Relaxed surfaces of NiRh2 (P63/mmc)

Miller indices refer to the conventional cell with roughly a = 2.6 Å, c = 12.8 Å. A slab's termination, or an adsorbate's site, needn't be the most stable one. Unless it was free, the lattice is the bulk crystal's, which may come from another functional.

A (0001) slab (2 Ni and 4 Rh atoms, net moment 4.1 μB), relaxed in RPBE:
6
Lattice="2.6995 0 0 -1.3497 2.3378 0 0 0 24.9862" pbc="T T F"
Rh 0 1.559 7.203
Ni 1.35 0.779 9.257
Rh 0 1.559 11.377
Rh 1.35 0.779 13.609
Ni 0 1.559 15.729
Rh 1.35 0.779 17.783

A (0001) slab with N added as an adsorbate (1 N, 8 Ni and 16 Rh atoms, net moment 14.7 μB), relaxed in RPBE with the first 16 atoms held:
25
Lattice="5.399 0 0 -2.6995 4.6757 0 0 0 24.9862" pbc="T T F"
Rh 0 1.559 5.953
Rh 2.699 1.559 5.953
Rh -1.35 3.896 5.953
Rh 1.35 3.896 5.953
Ni 1.35 0.779 8.007
Ni 4.049 0.779 8.007
Ni 0 3.117 8.007
Ni 2.699 3.117 8.007
Rh 0 1.559 10.127
Rh 2.699 1.559 10.127
Rh -1.35 3.896 10.127
Rh 1.35 3.896 10.127
Rh 1.35 0.779 12.359
Rh 4.049 0.779 12.359
Rh 0 3.117 12.359
Rh 2.699 3.117 12.359
Ni 0.015 1.567 14.466
Ni 2.684 1.568 14.466
Ni -1.35 3.896 14.458
Ni 1.35 3.878 14.466
Rh 4.049 0.779 16.466
Rh 1.35 0.821 16.606
Rh 0.036 3.096 16.606
Rh 2.663 3.096 16.607
N -1.349 3.897 17.648

A (0001) slab with N added as an adsorbate (1 N, 8 Ni and 16 Rh atoms, net moment 15.1 μB), relaxed in RPBE with the first 16 atoms held:
25
Lattice="5.399 0 0 -2.6995 4.6757 0 0 0 24.9862" pbc="T T F"
Rh 0 1.559 5.953
Rh 2.699 1.559 5.953
Rh -1.35 3.896 5.953
Rh 1.35 3.896 5.953
Ni 1.35 0.779 8.007
Ni 4.049 0.779 8.007
Ni 0 3.117 8.007
Ni 2.699 3.117 8.007
Rh 0 1.559 10.127
Rh 2.699 1.559 10.127
Rh -1.35 3.896 10.127
Rh 1.35 3.896 10.127
Rh 1.35 0.779 12.359
Rh 4.049 0.779 12.359
Rh 0 3.117 12.359
Rh 2.699 3.117 12.359
Ni 2.699 1.559 14.449
Ni 0 1.555 14.469
Ni -1.353 3.898 14.469
Ni 1.353 3.898 14.469
Rh 0 3.117 16.492
Rh 1.378 0.796 16.644
Rh 4.021 0.796 16.644
Rh 2.699 3.085 16.644
N 0 0 17.712

A (0001) slab with O added as an adsorbate (8 Ni, 1 O and 16 Rh atoms, net moment 15.1 μB), relaxed in RPBE with the first 16 atoms held:
25
Lattice="5.399 0 0 -2.6995 4.6757 0 0 0 24.9862" pbc="T T F"
Rh 0 1.559 5.953
Rh 2.699 1.559 5.953
Rh -1.35 3.896 5.953
Rh 1.35 3.896 5.953
Ni 1.35 0.779 8.007
Ni 4.049 0.779 8.007
Ni 0 3.117 8.007
Ni 2.699 3.117 8.007
Rh 0 1.559 10.127
Rh 2.699 1.559 10.127
Rh -1.35 3.896 10.127
Rh 1.35 3.896 10.127
Rh 1.35 0.779 12.359
Rh 4.049 0.779 12.359
Rh 0 3.117 12.359
Rh 2.699 3.117 12.359
Ni 2.699 1.541 14.461
Ni 0 1.559 14.462
Ni -1.335 3.905 14.461
Ni 1.335 3.905 14.461
Rh 2.699 3.117 16.468
Rh 1.403 0.749 16.596
Rh 3.996 0.749 16.596
Rh 0 3.178 16.596
O 0 1.559 17.759

A (0001) slab with O added as an adsorbate (8 Ni, 1 O and 16 Rh atoms, net moment 15.2 μB), relaxed in RPBE with the first 16 atoms held:
25
Lattice="5.399 0 0 -2.6995 4.6757 0 0 0 24.9862" pbc="T T F"
Rh 0 1.559 5.953
Rh 2.699 1.559 5.953
Rh -1.35 3.896 5.953
Rh 1.35 3.896 5.953
Ni 1.35 0.779 8.007
Ni 4.049 0.779 8.007
Ni 0 3.117 8.007
Ni 2.699 3.117 8.007
Rh 0 1.559 10.127
Rh 2.699 1.559 10.127
Rh -1.35 3.896 10.127
Rh 1.35 3.896 10.127
Rh 1.35 0.779 12.359
Rh 4.049 0.779 12.359
Rh 0 3.117 12.359
Rh 2.699 3.117 12.359
Ni 0 1.555 14.471
Ni 2.699 1.559 14.458
Ni -1.353 3.898 14.471
Ni 1.353 3.898 14.471
Rh 0 3.117 16.51
Rh 1.391 0.803 16.597
Rh 4.008 0.803 16.597
Rh 2.699 3.069 16.597
O 0 0 17.8
